Relaxed structures: Sr2Ag8ZnHg

In Sr2Ag8ZnHg, every Sr atom was replaced by Ca or Ba. Each began in the structure of Sr2Ag8ZnHg, and the atoms and the lattice relaxed within its symmetry.

Sr2Ag8ZnHg (P-6m2), relaxed in PBEsol (our DFT code):
{"group": "P-6m2", "cell": {"a": 5.692, "c": 8.969}, "sites": [["Ag", "1c", "1/3", "2/3", 0], ["Ag", "1d", "1/3", "2/3", 0.5], ["Ag", "6n", 0.5005, 0.001, 0.2569], ["Hg", "1e", "2/3", "1/3", 0], ["Sr", "1a", 0, 0, 0], ["Sr", "1b", 0, 0, 0.5], ["Zn", "1f", "2/3", "1/3", 0.5]]}

Sr2Ag8ZnHg (P-6m2), relaxed in BLYP (VASP):
{"group": "P-6m2", "cell": {"a": 5.972, "c": 9.386}, "sites": [["Ag", "1c", "1/3", "2/3", 0], ["Ag", "1d", "1/3", "2/3", 0.5], ["Ag", "6n", 0.5001, 0.0001, 0.2589], ["Hg", "1e", "2/3", "1/3", 0], ["Sr", "1a", 0, 0, 0], ["Sr", "1b", 0, 0, 0.5], ["Zn", "1f", "2/3", "1/3", 0.5]]}

Sr2Ag8ZnHg (P-6m2), relaxed in mBEEF (VASP):
{"group": "P-6m2", "cell": {"a": 5.794, "c": 9.037}, "sites": [["Ag", "1c", "1/3", "2/3", 0], ["Ag", "1d", "1/3", "2/3", 0.5], ["Ag", "6n", 0.5005, 0.0011, 0.2571], ["Hg", "1e", "2/3", "1/3", 0], ["Sr", "1a", 0, 0, 0], ["Sr", "1b", 0, 0, 0.5], ["Zn", "1f", "2/3", "1/3", 0.5]]}

Ca2Ag8ZnHg (P-6m2), relaxed in r2SCAN (our DFT code):
{"group": "P-6m2", "cell": {"a": 5.632, "c": 9.103}, "sites": [["Ag", "1c", "1/3", "2/3", 0], ["Ag", "1d", "1/3", "2/3", 0.5], ["Ag", "6n", 0.5005, 0.001, 0.2575], ["Ca", "1a", 0, 0, 0], ["Ca", "1b", 0, 0, 0.5], ["Hg", "1e", "2/3", "1/3", 0], ["Zn", "1f", "2/3", "1/3", 0.5]]}

Ca2Ag8ZnHg (P-6m2), relaxed in HSE06 (our DFT code):
{"group": "P-6m2", "cell": {"a": 5.693, "c": 9.188}, "sites": [["Ag", "1c", "1/3", "2/3", 0], ["Ag", "1d", "1/3", "2/3", 0.5], ["Ag", "6n", 0.5005, 0.001, 0.2567], ["Ca", "1a", 0, 0, 0], ["Ca", "1b", 0, 0, 0.5], ["Hg", "1e", "2/3", "1/3", 0], ["Zn", "1f", "2/3", "1/3", 0.5]]}

Ba2Ag8ZnHg (P-6m2), relaxed in BLYP (VASP):
{"group": "P-6m2", "cell": {"a": 6.16, "c": 9.339}, "sites": [["Ag", "1c", "1/3", "2/3", 0], ["Ag", "1d", "1/3", "2/3", 0.5], ["Ag", "6n", 0.0007, 0.5003, 0.259], ["Ba", "1a", 0, 0, 0], ["Ba", "1b", 0, 0, 0.5], ["Hg", "1e", "2/3", "1/3", 0], ["Zn", "1f", "2/3", "1/3", 0.5]]}

Ba2Ag8ZnHg (P-6m2), relaxed in r2SCAN (our DFT code):
{"group": "P-6m2", "cell": {"a": 5.929, "c": 9.006}, "sites": [["Ag", "1c", "1/3", "2/3", 0], ["Ag", "1d", "1/3", "2/3", 0.5], ["Ag", "6n", 0.5004, 0.0007, 0.2576], ["Ba", "1a", 0, 0, 0], ["Ba", "1b", 0, 0, 0.5], ["Hg", "1e", "2/3", "1/3", 0], ["Zn", "1f", "2/3", "1/3", 0.5]]}

Ba2Ag8ZnHg (P-6m2), relaxed in mBEEF (VASP):
{"group": "P-6m2", "cell": {"a": 5.966, "c": 9.01}, "sites": [["Ag", "1c", "1/3", "2/3", 0], ["Ag", "1d", "1/3", "2/3", 0.5], ["Ag", "6n", 0.5005, 0.0009, 0.2573], ["Ba", "1a", 0, 0, 0], ["Ba", "1b", 0, 0, 0.5], ["Hg", "1e", "2/3", "1/3", 0], ["Zn", "1f", "2/3", "1/3", 0.5]]}

Ba2Ag8ZnHg (P-6m2), relaxed in HSE06 (our DFT code):
{"group": "P-6m2", "cell": {"a": 5.98, "c": 9.115}, "sites": [["Ag", "1c", "1/3", "2/3", 0], ["Ag", "1d", "1/3", "2/3", 0.5], ["Ag", "6n", 0.5003, 0.0006, 0.2566], ["Ba", "1a", 0, 0, 0], ["Ba", "1b", 0, 0, 0.5], ["Hg", "1e", "2/3", "1/3", 0], ["Zn", "1f", "2/3", "1/3", 0.5]]}

Ca2Ag8ZnHg (P-6m2), held on the lattice of Sr2Ag8ZnHg, relaxed in PBEsol (our DFT code):
{"group": "P-6m2", "cell": {"a": 5.692, "c": 8.969}, "sites": [["Ag", "1c", "1/3", "2/3", 0], ["Ag", "1d", "1/3", "2/3", 0.5], ["Ag", "6n", 0.5006, 0.0012, 0.2571], ["Ca", "1a", 0, 0, 0], ["Ca", "1b", 0, 0, 0.5], ["Hg", "1e", "2/3", "1/3", 0], ["Zn", "1f", "2/3", "1/3", 0.5]]}

Ca2Ag8ZnHg (P-6m2), held on the lattice of Sr2Ag8ZnHg, relaxed in r2SCAN (our DFT code):
{"group": "P-6m2", "cell": {"a": 5.766, "c": 9.051}, "sites": [["Ag", "1c", "1/3", "2/3", 0], ["Ag", "1d", "1/3", "2/3", 0.5], ["Ag", "6n", 0.5006, 0.0012, 0.2578], ["Ca", "1a", 0, 0, 0], ["Ca", "1b", 0, 0, 0.5], ["Hg", "1e", "2/3", "1/3", 0], ["Zn", "1f", "2/3", "1/3", 0.5]]}

Ca2Ag8ZnHg (P-6m2), held on the lattice of Sr2Ag8ZnHg, relaxed in HSE06 (our DFT code):
{"group": "P-6m2", "cell": {"a": 5.826, "c": 9.142}, "sites": [["Ag", "1c", "1/3", "2/3", 0], ["Ag", "1d", "1/3", "2/3", 0.5], ["Ag", "6n", 0.5006, 0.0012, 0.2569], ["Ca", "1a", 0, 0, 0], ["Ca", "1b", 0, 0, 0.5], ["Hg", "1e", "2/3", "1/3", 0], ["Zn", "1f", "2/3", "1/3", 0.5]]}
